Relaxed structures from a DFT study of these cases:
- rutile TiO2 with 1 Al for Ti and 1 interstitial H in 8 formula units; lowest arrangement found, stress-free
- anatase TiO2 with 1 Al for Ti and 1 interstitial H in 8 formula units; lowest arrangement found, stress-free

They can include metastable forms, forms that only their symmetry keeps from distorting, and reference structures, such as a clean host or a free molecule. Many lattices were held, and may come from another functional. Learned potentials proposed many of the starting structures, and made any amorphous part.

A crystal, started in the rutile structure (AlTi7HO16), loosely relaxed in PBEsol with the lattice free:
{"group": "Cm", "cell": {"a": 9.05, "b": 11.765, "c": 6.435, "beta": 133.9}, "sites": [["Al", "2a", 0.2639, 0.5, 0.0218], ["H", "2a", 0.4789, 0, 0.5396], ["O", "2a", 0.0546, 0.5, 0.3283], ["O", "2a", 0.0567, 0, 0.3168], ["O", "2a", 0.4491, 0.5, 0.6902], ["O", "2a", 0.4618, 0, 0.6771], ["O", "4b", 0.0551, 0.2521, 0.3153], ["O", "4b", 0.2426, 0.1252, 0.1882], ["O", "4b", 0.2439, 0.378, 0.1915], ["O", "4b", 0.2634, 0.1242, 0.8135], ["O", "4b", 0.2655, 0.3773, 0.8241], ["O", "4b", 0.446, 0.2497, 0.6887], ["Ti", "2a", 0.2561, 0, 0.9881], ["Ti", "4b", 0.2307, 0.1305, 0.4817], ["Ti", "4b", 0.2396, 0.2557, 0.0072], ["Ti", "4b", 0.2589, 0.3765, 0.5245]]}

A crystal, started in the rutile structure (1 Al, 1 H, 16 O and 7 Ti atoms), loosely relaxed in PBEsol with the lattice free:
25
Lattice="4.6826 4.5506 -0.0001 4.6145 -4.4831 -0.005 -4.6454 -0.0369 -5.874" pbc="T T T"
O 1.545 1.321 -5.874
Ti 2.332 -2.379 -4.514
O 0.875 -0.981 -4.419
O -0.804 0.897 -4.409
O 3.806 0.951 -4.426
O 0.892 3.555 -4.419
Ti 2.256 2.198 -4.272
O 1.459 -3.216 -2.974
O 3.188 -1.339 -2.957
Ti -0.044 -0.118 -2.953
Ti 4.571 -0.029 -2.916
O 1.497 1.301 -2.893
O 3.224 3.167 -2.903
Ti 2.281 -2.309 -1.592
O 3.77 -3.562 -1.471
O 0.86 -0.975 -1.47
O 5.551 -0.947 -1.481
O 3.838 0.939 -1.474
Al 2.375 2.213 -1.468
O 7.823 -1.313 -0.046
O 3.107 -1.153 -0.011
H 2.503 -0.354 -0.026
Ti 4.862 0.03 -0.045
Ti 9.195 0 -0.006
O 1.554 1.228 -0.043

A crystal, started in the rutile structure (AlTi7HO16), loosely relaxed in PBEsol with the lattice free:
{"group": "Cm", "cell": {"a": 9.045, "b": 11.757, "c": 6.435, "beta": 133.81}, "sites": [["Al", "2a", 0.0015, 0, 0.0034], ["H", "2a", 0.2742, 0.5, 0.4652], ["O", "2a", 0.1888, 0, 0.6744], ["O", "2a", 0.198, 0.5, 0.6721], ["O", "2a", 0.2924, 0.5, 0.3284], ["O", "2a", 0.3018, 0, 0.3095], ["O", "4b", 0.0087, 0.1218, 0.8126], ["O", "4b", 0.0095, 0.3743, 0.8093], ["O", "4b", 0.1946, 0.251, 0.6816], ["O", "4b", 0.3031, 0.2496, 0.3097], ["O", "4b", 0.4851, 0.1253, 0.1751], ["O", "4b", 0.4868, 0.3791, 0.1824], ["Ti", "2a", 0.4746, 0, 0.954], ["Ti", "4b", 0.0059, 0.2448, 0.9908], ["Ti", "4b", 0.0074, 0.1333, 0.494], ["Ti", "4b", 0.4958, 0.1209, 0.4766]]}

A crystal, started in the rutile structure (1 Al, 1 H, 16 O and 7 Ti atoms), loosely relaxed in PBEsol with the lattice free:
25
Lattice="4.5533 4.6774 0.0027 4.4868 -4.6108 0.0009 -4.5224 -0.0345 -5.8811" pbc="T T T"
O 1.219 -3.128 -5.867
O -1.161 -1.557 -5.86
Ti -0.001 0.203 -5.858
O 1.347 1.504 -5.875
O -1.308 3.177 -5.873
Al 0.034 4.608 -5.872
H -0.372 -2.174 -5.831
Ti 2.229 -2.276 -4.464
O 0.967 3.786 -4.451
O 0.925 -0.825 -4.396
O -0.943 0.862 -4.393
O 3.594 0.872 -4.442
Ti 2.169 2.359 -4.315
Ti 4.399 0.066 -2.987
O 1.294 -3.182 -2.948
O 3.167 -1.44 -2.935
Ti 0.031 -0.096 -2.861
O 1.334 1.47 -2.92
O 3.208 3.204 -2.927
Ti 2.231 -2.408 -1.568
O 5.438 -0.789 -1.467
O 3.57 0.89 -1.466
O 3.568 -3.769 -1.428
O 0.946 -0.861 -1.415
Ti 2.19 2.447 -1.428

A crystal, started in the rutile structure (1 Al, 1 H, 16 O and 7 Ti atoms), relaxed in PBEsol with the lattice free:
25
Lattice="4.6818 4.5598 0.0091 4.6147 -4.4928 -0.0049 -4.6509 -0.0425 -5.8717" pbc="T T T"
O -1.47 -1.348 -5.821
O 3.1 -1.182 -5.751
H 2.507 -0.382 -5.765
Ti -4.419 0.034 -5.825
Ti -0.106 -0.007 -5.786
O -3.11 1.335 -5.774
O 1.531 1.262 -5.816
Ti 2.398 2.224 -4.434
Al 2.31 -2.244 -4.332
O 0.864 -0.936 -4.34
O -0.867 0.949 -4.346
O 3.829 0.961 -4.346
O 0.912 3.578 -4.341
O 1.454 -3.191 -2.914
O 3.193 -1.324 -2.901
Ti -0.025 -0.076 -2.909
Ti 4.618 -0.049 -2.882
O 1.473 1.333 -2.887
O 3.217 3.202 -2.867
Ti 2.308 -2.357 -1.529
Ti 2.285 2.229 -1.52
O 3.795 -3.578 -1.394
O 0.883 -0.939 -1.406
O 5.515 -0.894 -1.401
O 3.797 0.982 -1.398

A crystal, started in the rutile structure (1 Al, 1 H, 16 O and 7 Ti atoms), relaxed in r2SCAN+rVV10 with the lattice free:
25
Lattice="4.6689 4.5521 0.0067 4.6058 -4.4892 -0.0044 -4.6388 -0.0386 -5.8861" pbc="T T T"
O -1.464 -1.344 -5.84
O 3.1 -1.194 -5.761
H 2.518 -0.406 -5.774
Ti -4.41 0.04 -5.834
Ti -0.098 0.003 -5.794
O -3.103 1.338 -5.785
O 1.517 1.271 -5.835
O 0.867 -0.937 -4.354
O -0.869 0.951 -4.36
O 3.817 0.959 -4.363
Ti 2.388 2.23 -4.446
O 0.911 3.576 -4.354
Al 2.304 -2.247 -4.339
O 1.452 -3.184 -2.927
O 3.183 -1.324 -2.918
Ti -0.019 -0.076 -2.914
Ti 4.606 -0.043 -2.887
O 1.47 1.33 -2.895
O 3.209 3.198 -2.878
Ti 2.306 -2.348 -1.533
Ti 2.277 2.226 -1.521
O 3.786 -3.576 -1.399
O 0.881 -0.936 -1.409
O 5.504 -0.895 -1.409
O 3.787 0.98 -1.405

A crystal, started in the rutile structure (1 Al, 1 H, 16 O and 7 Ti atoms), relaxed in LDA with the lattice free:
25
Lattice="4.6424 4.4907 0.006 4.588 -4.4372 -0.0044 -4.6162 -0.0334 -5.8277" pbc="T T T"
O -1.475 -1.32 -5.788
Ti -4.399 0.02 -5.78
O 1.538 1.202 -5.776
O 3.063 -1.146 -5.715
H 2.473 -0.332 -5.732
Ti -0.085 0.003 -5.74
O -3.079 1.303 -5.729
Ti 2.368 2.186 -4.393
Al 2.297 -2.212 -4.3
O 0.845 -0.946 -4.311
O -0.856 0.95 -4.315
O 3.814 0.955 -4.32
O 0.888 3.502 -4.311
O 1.454 -3.168 -2.891
O 3.164 -1.294 -2.883
Ti -0.029 -0.073 -2.886
Ti 4.626 -0.006 -2.857
O 1.469 1.288 -2.871
O 3.174 3.161 -2.85
Ti 2.335 -2.284 -1.516
Ti 2.26 2.19 -1.496
O 3.787 -3.525 -1.385
O 0.861 -0.955 -1.397
O 5.462 -0.911 -1.39
O 3.781 0.979 -1.389
